Relaxed structures: Pnma Ca3SiO(100) on Fd-3m Si(110)

1 cell of Ca3SiO(100) on 3 of Si(110), with [001] along [1-1-2]; the film is strained by +0.3% and +0.0% in the plane and +0.1% along its normal. The learned potential PET-MAD placed the film on the substrate, for up to three pairs of terminations. DFT then relaxed up to 6 Å on each side of the interface, with the rest of the substrate held and the rest of the film rigid, and the same atoms of each slab alone.

The interface (42 Ca, 6 H, 14 O and 86 Si atoms), relaxed in r2SCAN+rVV10:
148
Lattice="3.8403 5.431 0 -7.6806 5.431 0 0 0 60.48" pbc="T T F"
H 0.008 2.223 7.159
H -5.749 4.58 7.159
H -1.909 4.58 7.159
H 1.932 4.58 7.159
H -3.832 7.654 7.159
H 0.008 7.654 7.159
Si 0.008 1.355 8.375
Si -5.753 5.451 8.374
Si -1.913 5.451 8.374
Si 1.927 5.451 8.374
Si -3.832 6.786 8.375
Si 0.008 6.786 8.375
Si -3.835 2.723 10.275
Si 0.006 2.723 10.275
Si -5.754 4.077 10.273
Si -1.914 4.077 10.273
Si 1.927 4.077 10.273
Si -3.835 8.154 10.275
Si 0.004 1.359 12.187
Si -5.758 5.435 12.188
Si -1.918 5.435 12.188
Si 1.922 5.435 12.188
Si -3.836 6.79 12.187
Si 0.004 6.79 12.187
Si -3.84 2.716 14.102
Si 0 2.716 14.102
Si -5.76 4.073 14.102
Si -1.92 4.073 14.102
Si 1.92 4.073 14.102
Si -3.84 8.146 14.102
Si 0 1.358 16.022
Si -5.76 5.431 16.022
Si -1.92 5.431 16.022
Si 1.92 5.431 16.022
Si -3.84 6.789 16.022
Si 0 6.789 16.022
Si -3.84 2.716 17.942
Si 0 2.716 17.942
Si -5.76 4.073 17.942
Si -1.92 4.073 17.942
Si 1.92 4.073 17.942
Si -3.84 8.146 17.942
Si 0 1.358 19.862
Si -5.76 5.431 19.862
Si -1.92 5.431 19.862
Si 1.92 5.431 19.862
Si -3.84 6.789 19.862
Si 0 6.789 19.862
Si -3.84 2.716 21.782
Si 0 2.716 21.782
Si -5.76 4.073 21.782
Si -1.92 4.073 21.782
Si 1.92 4.073 21.782
Si -3.84 8.146 21.782
Si 0 1.358 23.703
Si -5.76 5.431 23.703
Si -1.92 5.431 23.703
Si 1.92 5.431 23.703
Si -3.84 6.789 23.703
Si 0 6.789 23.703
Si -0.057 2.765 25.596
Si 1.915 4.023 25.561
Si -5.718 4.067 25.609
Si -3.804 8.158 25.578
Si -1.967 4.144 25.743
Si 0.037 8.087 25.671
Si -5.776 5.525 27.436
Si -0.02 1.42 27.483
Si 2.104 5.258 27.519
Si 0.056 6.714 27.643
Si -3.888 6.926 27.569
Si -1.95 5.438 27.847
Si -4.413 8.913 28.93
Si -5.891 4.366 29.418
Si -0.233 8.155 29.493
Si -0.441 2.193 29.663
Si -2.063 3.984 29.927
Si 1.714 2.428 30.526
Ca 0.812 5.372 30.47
Ca -2.843 7.213 30.871
Ca -3.69 10.413 31.833
Si -1.778 4.834 32.27
O 1.878 6.148 32.343
Ca 0.113 7.788 32.418
O -1.974 8.836 32.449
Si -5.482 7.7 32.694
Ca -0.764 2.099 33.697
Ca -4.849 4.98 33.778
Ca 1.054 4.919 33.975
Ca -2.793 7.706 34.128
Ca -2.02 4.64 35.535
O -0.005 3.44 35.569
O -3.845 6.15 35.596
Si 0.001 7.516 35.62
Si -3.84 10.261 35.634
Ca -5.694 7.639 35.704
Ca -0.863 1.94 37.187
Ca -4.968 4.851 37.188
Ca 0.785 4.85 37.283
Ca -2.781 7.37 37.278
Si -1.935 4.798 38.909
O 1.907 6.15 38.892
Si -5.778 7.506 38.871
Ca 0.112 7.693 38.892
O -1.935 8.867 38.892
Ca -3.982 10.039 38.893
Ca -0.813 2.02 40.505
Ca -4.927 4.93 40.508
Ca 0.84 4.932 40.6
Ca -2.735 7.452 40.598
O -0.015 3.436 42.21
Ca -2.061 4.608 42.206
O -3.854 6.151 42.21
Si -0.018 7.505 42.226
Ca -5.648 7.694 42.217
Si -3.854 10.229 42.19
Ca -0.863 1.94 43.824
Ca -4.968 4.851 43.825
Ca 0.785 4.85 43.92
Ca -2.781 7.37 43.916
Si -1.935 4.798 45.546
O 1.907 6.15 45.53
Si -5.778 7.506 45.509
Ca 0.112 7.693 45.53
O -1.935 8.867 45.529
Ca -3.982 10.039 45.531
Ca -0.813 2.02 47.142
Ca -4.927 4.93 47.146
Ca 0.84 4.932 47.238
Ca -2.735 7.452 47.235
O -0.017 3.432 48.814
Ca -2.032 4.659 48.839
O -3.863 6.152 48.815
Si -0.045 7.476 48.848
Ca -5.644 7.701 48.813
Si -3.875 10.203 48.77
Ca -0.964 1.86 50.282
Ca -5.027 4.734 50.283
Ca 0.781 4.718 50.726
Ca -2.914 7.333 50.722
Si -5.837 7.432 51.939
Si -2.026 4.674 51.984
Ca -0.011 7.522 52.126
O 2.02 6.282 52.162
O -1.86 9.027 52.162
Ca -3.987 10.043 52.237
Ca -0.677 2.46 53.367
Ca -4.563 5.212 53.367

The strained slab of Pnma Ca3SiO(100) alone (42 Ca, 14 O and 14 Si atoms), relaxed in r2SCAN+rVV10:
70
Lattice="3.8403 5.431 0 -7.6806 5.431 0 0 0 35.84" pbc="T T F"
Ca 0.658 4.406 6.756
Ca -3.155 7.102 6.756
Ca 0.107 7.67 7.922
O 1.799 6.019 7.965
O -2.014 8.716 7.965
Ca -3.829 10.251 7.993
Si -5.677 7.637 8.142
Si -1.857 4.893 8.163
Ca -0.822 2.166 9.413
Ca -4.773 4.959 9.413
Ca 0.984 5.006 9.835
Ca -2.697 7.608 9.833
O 0 3.451 11.307
Ca -2.033 4.641 11.313
O -3.833 6.162 11.305
Ca -5.673 7.641 11.294
Si 0.023 7.551 11.332
Si -3.807 10.279 11.261
Ca -0.848 1.954 12.897
Ca -4.953 4.865 12.898
Ca 0.8 4.864 12.993
Ca -2.766 7.384 12.988
Si -1.919 4.812 14.619
O 1.922 6.164 14.602
Si -5.763 7.52 14.581
Ca 0.127 7.707 14.602
O -1.92 8.881 14.602
Ca -3.967 10.052 14.603
Ca -0.797 2.034 16.215
Ca -4.911 4.944 16.219
Ca 0.855 4.946 16.31
Ca -2.72 7.466 16.308
O 0 3.45 17.92
Ca -2.046 4.622 17.916
O -3.838 6.165 17.92
Si -0.002 7.519 17.936
Ca -5.633 7.708 17.927
Si -3.839 10.243 17.9
Ca -0.848 1.954 19.534
Ca -4.953 4.865 19.535
Ca 0.8 4.864 19.631
Ca -2.766 7.384 19.626
O 1.922 6.164 21.24
Si -5.763 7.52 21.219
Ca 0.127 7.707 21.24
O -1.92 8.881 21.239
Ca -3.967 10.052 21.241
Si -1.919 4.812 21.256
Ca -0.797 2.034 22.852
Ca -4.911 4.944 22.856
Ca 0.855 4.946 22.948
Ca -2.72 7.466 22.945
O -0.002 3.446 24.524
Ca -2.017 4.673 24.549
O -3.848 6.166 24.525
Ca -5.629 7.715 24.523
Si -3.86 10.217 24.48
Si -0.029 7.49 24.558
Ca -0.949 1.874 25.992
Ca -5.012 4.748 25.993
Ca 0.796 4.732 26.436
Ca -2.898 7.347 26.432
Si -5.822 7.446 27.649
Si -2.011 4.688 27.694
Ca 0.004 7.536 27.836
O 2.036 6.296 27.872
O -1.845 9.041 27.872
Ca -3.971 10.057 27.947
Ca -0.662 2.474 29.077
Ca -4.547 5.226 29.077

The interface (42 Ca, 6 H, 14 O and 86 Si atoms), relaxed in r2SCAN+rVV10:
148
Lattice="3.8403 5.431 0 -7.6806 5.431 0 0 0 60.48" pbc="T T F"
H 0.008 2.223 7.127
H -5.749 4.58 7.127
H -1.909 4.58 7.127
H 1.932 4.58 7.127
H -3.832 7.654 7.127
H 0.008 7.654 7.127
Si 0.008 1.355 8.344
Si -5.753 5.451 8.343
Si -1.913 5.451 8.343
Si 1.927 5.451 8.343
Si -3.832 6.786 8.344
Si 0.008 6.786 8.344
Si -3.835 2.723 10.243
Si 0.006 2.723 10.243
Si -5.754 4.077 10.242
Si -1.914 4.077 10.242
Si 1.927 4.077 10.242
Si -3.835 8.154 10.243
Si 0.004 1.359 12.156
Si -5.758 5.435 12.157
Si -1.918 5.435 12.157
Si 1.922 5.435 12.157
Si -3.836 6.79 12.156
Si 0.004 6.79 12.156
Si -3.84 2.716 14.07
Si 0 2.716 14.07
Si -5.76 4.073 14.07
Si -1.92 4.073 14.07
Si 1.92 4.073 14.07
Si -3.84 8.146 14.07
Si 0 1.358 15.991
Si -5.76 5.431 15.991
Si -1.92 5.431 15.991
Si 1.92 5.431 15.991
Si -3.84 6.789 15.991
Si 0 6.789 15.991
Si -3.84 2.716 17.911
Si 0 2.716 17.911
Si -5.76 4.073 17.911
Si -1.92 4.073 17.911
Si 1.92 4.073 17.911
Si -3.84 8.146 17.911
Si 0 1.358 19.831
Si -5.76 5.431 19.831
Si -1.92 5.431 19.831
Si 1.92 5.431 19.831
Si -3.84 6.789 19.831
Si 0 6.789 19.831
Si -3.84 2.716 21.751
Si 0 2.716 21.751
Si -5.76 4.073 21.751
Si -1.92 4.073 21.751
Si 1.92 4.073 21.751
Si -3.84 8.146 21.751
Si 0 1.358 23.671
Si -5.76 5.431 23.671
Si -1.92 5.431 23.671
Si 1.92 5.431 23.671
Si -3.84 6.789 23.671
Si 0 6.789 23.671
Si 0.004 2.753 25.538
Si -1.951 4.053 25.542
Si 1.97 4.024 25.563
Si -5.801 4.129 25.633
Si -0.044 8.151 25.585
Si -3.799 8.079 25.706
Si 0.021 6.728 27.444
Si -0.197 1.532 27.509
Si -1.869 5.309 27.515
Si 1.923 5.367 27.452
Si -5.821 5.504 27.592
Si -3.825 6.787 27.799
Si -1.338 3.34 28.939
Si -5.488 4.059 29.433
Si 0.207 7.979 29.393
Si 2.341 4.574 29.619
Si -3.725 8.29 29.867
Ca -6.561 6.655 30.428
Ca -1.914 6.033 30.507
Si 0.308 4.047 30.601
Ca -2.117 1.725 31.823
Si -3.941 7.344 32.22
O 0.117 0.551 32.326
Ca -5.619 4.375 32.343
O -3.779 3.087 32.584
Si -0.13 4.598 32.715
Ca 2.923 4.606 33.767
Ca 0.88 1.917 33.853
Ca -2.794 4.413 33.965
Ca -0.922 7.257 34.016
O 1.959 3.208 35.589
Si -5.726 4.569 35.624
O -1.909 5.91 35.646
Ca -3.907 7.18 35.552
Si -1.881 1.82 35.689
Ca 0.161 4.696 35.713
Ca 0.845 1.914 37.205
Ca -2.73 4.435 37.204
Ca 3.032 4.434 37.295
Ca -1.082 7.344 37.3
O 0.038 0.5 38.909
Ca -2.008 1.671 38.91
O -3.801 3.214 38.909
Si 0.035 4.569 38.888
Ca -5.595 4.757 38.909
Si -3.801 7.293 38.926
Ca 0.887 1.994 40.526
Ca -2.68 4.514 40.522
Ca 3.079 4.515 40.615
Ca -1.027 7.426 40.617
Si -1.88 1.861 42.207
O 1.96 3.214 42.227
Si -5.725 4.569 42.243
Ca 0.165 4.757 42.234
O -1.882 5.931 42.227
Ca -3.928 7.102 42.223
Ca 0.845 1.914 43.842
Ca -2.73 4.435 43.841
Ca 3.032 4.434 43.933
Ca -1.082 7.344 43.937
O 0.038 0.5 45.546
Ca -2.008 1.671 45.548
O -3.801 3.214 45.547
Si 0.035 4.569 45.526
Ca -5.595 4.757 45.547
Si -3.801 7.293 45.563
Ca 0.887 1.994 47.163
Ca -2.68 4.514 47.159
Ca 3.079 4.515 47.252
Ca -1.027 7.426 47.254
Si -1.857 1.855 48.831
O 1.947 3.211 48.823
Ca 0.152 4.751 48.843
O -1.877 5.947 48.825
Ca -3.929 7.117 48.835
Si -5.716 4.557 48.86
Ca -2.8 4.419 50.32
Ca 3.061 4.548 50.363
Ca 0.913 1.96 50.657
Ca -1.067 7.31 50.721
Si 0.021 4.609 51.977
Si -3.86 7.277 51.981
O -0.167 0.243 52.231
Ca -1.971 1.772 52.217
O -3.645 3.469 52.213
Ca -5.684 4.694 52.219
Ca 2.525 4.032 53.402
Ca -2.481 5.093 53.381

The strained slab of Pnma Ca3SiO(100) alone (42 Ca, 14 O and 14 Si atoms), relaxed in r2SCAN+rVV10:
70
Lattice="3.8403 5.431 0 -7.6806 5.431 0 0 0 35.84" pbc="T T F"
Ca 1.265 2.276 6.736
Ca -2.553 4.977 6.736
O 0.116 0.652 7.937
Ca -2.019 1.682 7.884
O -3.702 3.352 7.937
Ca -5.769 4.526 7.96
Si -3.901 7.167 8.141
Si -0.041 4.479 8.152
Ca 2.878 4.428 9.451
Ca -1.062 7.215 9.453
Ca 0.803 1.771 9.783
Ca -2.875 4.372 9.783
Si -1.938 1.796 11.294
O 1.92 3.181 11.303
Si -5.787 4.498 11.27
Ca 0.125 4.714 11.318
O -1.917 5.894 11.305
Ca -3.912 7.148 11.282
Ca 0.812 1.891 12.895
Ca -2.763 4.412 12.893
Ca 2.999 4.411 12.985
Ca -1.115 7.321 12.99
O 0.005 0.477 14.598
Ca -2.041 1.648 14.6
O -3.834 3.191 14.599
Si 0.002 4.546 14.578
Ca -5.628 4.734 14.599
Si -3.834 7.27 14.616
Ca 0.854 1.971 16.215
Ca -2.713 4.491 16.212
Ca 3.046 4.492 16.305
Ca -1.06 7.403 16.307
Si -1.913 1.838 17.897
O 1.927 3.191 17.917
Si -5.758 4.546 17.933
Ca 0.132 4.734 17.924
O -1.915 5.908 17.917
Ca -3.961 7.079 17.913
Ca 0.812 1.891 19.532
Ca -2.763 4.412 19.531
Ca 2.999 4.411 19.623
Ca -1.115 7.321 19.627
O 0.005 0.477 21.236
Ca -2.041 1.648 21.238
O -3.834 3.191 21.236
Si 0.002 4.546 21.215
Ca -5.628 4.734 21.237
Si -3.834 7.27 21.253
Ca -2.713 4.491 22.849
Ca 0.854 1.971 22.853
Ca 3.046 4.492 22.942
Ca -1.06 7.403 22.944
Si -1.89 1.832 24.521
O 1.914 3.188 24.513
Si -5.749 4.534 24.549
Ca 0.119 4.728 24.533
O -1.91 5.924 24.515
Ca -3.962 7.094 24.525
Ca -2.833 4.396 26.01
Ca 3.028 4.526 26.053
Ca 0.88 1.937 26.347
Ca -1.1 7.287 26.41
Si -0.012 4.586 27.666
Si -3.893 7.254 27.671
O -0.2 0.22 27.921
Ca -2.004 1.749 27.907
O -3.678 3.446 27.902
Ca -5.717 4.671 27.909
Ca 2.492 4.008 29.092
Ca -2.514 5.07 29.071

The interface (42 Ca, 6 H, 14 O and 86 Si atoms), relaxed in r2SCAN+rVV10:
148
Lattice="3.8403 5.431 0 -7.6806 5.431 0 0 0 60.48" pbc="T T F"
H 0.008 2.223 7.126
H -5.749 4.58 7.126
H -1.909 4.58 7.126
H 1.932 4.58 7.126
H -3.832 7.654 7.126
H 0.008 7.654 7.126
Si 0.008 1.355 8.343
Si -5.753 5.451 8.342
Si -1.913 5.451 8.342
Si 1.927 5.451 8.342
Si -3.832 6.786 8.343
Si 0.008 6.786 8.343
Si -3.835 2.723 10.243
Si 0.006 2.723 10.243
Si -5.754 4.077 10.241
Si -1.914 4.077 10.241
Si 1.927 4.077 10.241
Si -3.835 8.154 10.243
Si 0.004 1.359 12.155
Si -5.758 5.435 12.156
Si -1.918 5.435 12.156
Si 1.922 5.435 12.156
Si -3.836 6.79 12.155
Si 0.004 6.79 12.155
Si -3.84 2.716 14.07
Si 0 2.716 14.07
Si -5.76 4.073 14.07
Si -1.92 4.073 14.07
Si 1.92 4.073 14.07
Si -3.84 8.146 14.07
Si 0 1.358 15.99
Si -5.76 5.431 15.99
Si -1.92 5.431 15.99
Si 1.92 5.431 15.99
Si -3.84 6.789 15.99
Si 0 6.789 15.99
Si -3.84 2.716 17.91
Si 0 2.716 17.91
Si -5.76 4.073 17.91
Si -1.92 4.073 17.91
Si 1.92 4.073 17.91
Si -3.84 8.146 17.91
Si 0 1.358 19.83
Si -5.76 5.431 19.83
Si -1.92 5.431 19.83
Si 1.92 5.431 19.83
Si -3.84 6.789 19.83
Si 0 6.789 19.83
Si -3.84 2.716 21.75
Si 0 2.716 21.75
Si -5.76 4.073 21.75
Si -1.92 4.073 21.75
Si 1.92 4.073 21.75
Si -3.84 8.146 21.75
Si 0 1.358 23.67
Si -5.76 5.431 23.67
Si -1.92 5.431 23.67
Si 1.92 5.431 23.67
Si -3.84 6.789 23.67
Si 0 6.789 23.67
Si 0.026 2.737 25.539
Si -1.93 4.035 25.537
Si -3.895 2.763 25.564
Si 1.962 4.069 25.585
Si -3.805 8.086 25.634
Si -5.807 4.138 25.704
Si 1.893 5.492 27.443
Si -0.057 1.482 27.509
Si -1.731 5.256 27.507
Si -0.011 6.85 27.452
Si -3.791 6.708 27.593
Si -5.786 5.424 27.798
Si -0.59 3.458 28.934
Si 1.718 4.253 29.402
Si -4.132 8.145 29.439
Si -0.44 7.633 29.621
Si -2.064 9.342 29.872
Ca -3.068 5.536 30.439
Ca 0.046 0.819 30.496
Si -2.239 2.719 30.588
Ca 0.171 5.043 31.822
Si -5.696 4.856 32.214
O -2.073 6.221 32.331
Ca -4.055 7.787 32.352
O 1.818 3.685 32.593
Si -1.797 2.213 32.711
Ca -1.018 7.646 33.694
Ca -2.804 4.896 33.916
Ca 2.887 4.989 33.921
Ca 0.841 2.442 34.058
O -0.066 0.849 35.644
O -3.929 3.546 35.584
Ca -5.727 5.03 35.568
Si -3.93 7.617 35.609
Ca -2.136 2.054 35.703
Si -0.097 4.94 35.721
Ca 2.901 4.774 37.203
Ca -1.205 7.684 37.204
Ca 0.708 2.252 37.299
Ca -2.858 4.773 37.295
Si -2.011 2.201 38.925
O 1.83 3.553 38.908
Si -5.855 4.909 38.887
Ca 0.035 5.096 38.909
O -2.012 6.27 38.908
Ca -4.058 7.441 38.91
Ca 2.951 4.854 40.521
Ca -1.163 7.764 40.525
Ca 0.763 2.334 40.616
Ca -2.811 4.855 40.614
O -0.092 0.839 42.226
Ca -2.138 2.01 42.222
O -3.93 3.553 42.227
Si -0.094 4.908 42.243
Ca -5.725 5.096 42.234
Si -3.931 7.631 42.207
Ca 2.901 4.774 43.841
Ca -1.205 7.684 43.842
Ca 0.708 2.252 43.937
Ca -2.858 4.773 43.932
O 1.83 3.553 45.546
Si -5.855 4.909 45.525
Ca 0.035 5.096 45.546
O -2.012 6.27 45.545
Ca -4.058 7.441 45.547
Si -2.011 2.201 45.563
Ca 2.951 4.854 47.159
Ca -1.163 7.764 47.162
Ca 0.763 2.334 47.254
Ca -2.811 4.855 47.252
O -0.088 0.854 48.828
Ca -2.15 2.004 48.821
O -3.925 3.567 48.829
Si -0.074 4.944 48.822
Si -3.904 7.675 48.849
Ca -5.758 5.051 48.864
Ca -2.772 4.943 50.348
Ca 0.827 2.397 50.35
Ca 2.927 4.957 50.693
Ca -1.058 7.778 50.694
Si -1.972 2.264 51.96
Si -5.782 5.023 51.998
O 1.69 3.41 52.205
O -2.112 6.099 52.204
Ca -3.944 7.618 52.168
Ca 0.04 5.105 52.287
Ca 0.544 1.789 53.401
Ca -3.258 4.478 53.4

The strained slab of Pnma Ca3SiO(100) alone (42 Ca, 14 O and 14 Si atoms), relaxed in r2SCAN+rVV10:
70
Lattice="3.8403 5.431 0 -7.6806 5.431 0 0 0 35.84" pbc="T T F"
Ca 0.584 1.799 6.748
Ca -3.23 4.495 6.747
Ca 0.031 5.062 7.914
O 1.725 3.412 7.956
O -2.09 6.109 7.955
Ca -3.902 7.646 7.983
Si -5.752 5.03 8.133
Si -1.932 2.286 8.154
Ca 2.943 4.99 9.404
Ca -1.007 7.783 9.405
Ca 0.91 2.398 9.826
Ca -2.773 5.002 9.824
O -0.075 0.844 11.298
Ca -2.107 2.035 11.304
O -3.908 3.555 11.297
Si -0.052 4.944 11.322
Ca -5.749 5.033 11.287
Si -3.882 7.673 11.253
Ca 2.917 4.778 12.888
Ca -1.189 7.688 12.889
Ca 0.724 2.256 12.984
Ca -2.842 4.777 12.98
Si -1.995 2.205 14.61
O 1.846 3.557 14.594
Si -5.839 4.912 14.573
Ca 0.051 5.1 14.594
O -1.996 6.274 14.593
Ca -4.042 7.445 14.595
Ca 2.967 4.857 16.206
Ca -1.147 7.768 16.21
Ca 0.779 2.338 16.301
Ca -2.795 4.859 16.299
O -0.076 0.843 17.912
Ca -2.122 2.014 17.907
O -3.914 3.557 17.912
Si -0.078 4.912 17.928
Ca -5.709 5.1 17.919
Si -3.914 7.635 17.892
Ca 2.917 4.778 19.526
Ca -1.189 7.688 19.527
Ca 0.724 2.256 19.622
Ca -2.842 4.777 19.617
Si -1.995 2.205 21.248
O 1.846 3.557 21.231
Si -5.839 4.912 21.21
Ca 0.051 5.1 21.231
O -1.996 6.274 21.23
Ca -4.042 7.445 21.232
Ca 2.967 4.857 22.844
Ca -1.147 7.768 22.848
Ca 0.779 2.338 22.939
Ca -2.795 4.859 22.937
O -0.072 0.858 24.514
Ca -2.134 2.007 24.507
O -3.909 3.57 24.514
Si -0.058 4.948 24.507
Ca -5.742 5.055 24.549
Si -3.888 7.679 24.535
Ca 0.843 2.4 26.035
Ca -2.756 4.947 26.033
Ca 2.943 4.961 26.378
Ca -1.042 7.782 26.379
Si -1.956 2.267 27.646
Si -5.766 5.027 27.683
O 1.706 3.414 27.89
O -2.096 6.103 27.889
Ca -3.928 7.622 27.853
Ca 0.056 5.109 27.972
Ca 0.56 1.793 29.086
Ca -3.242 4.482 29.085
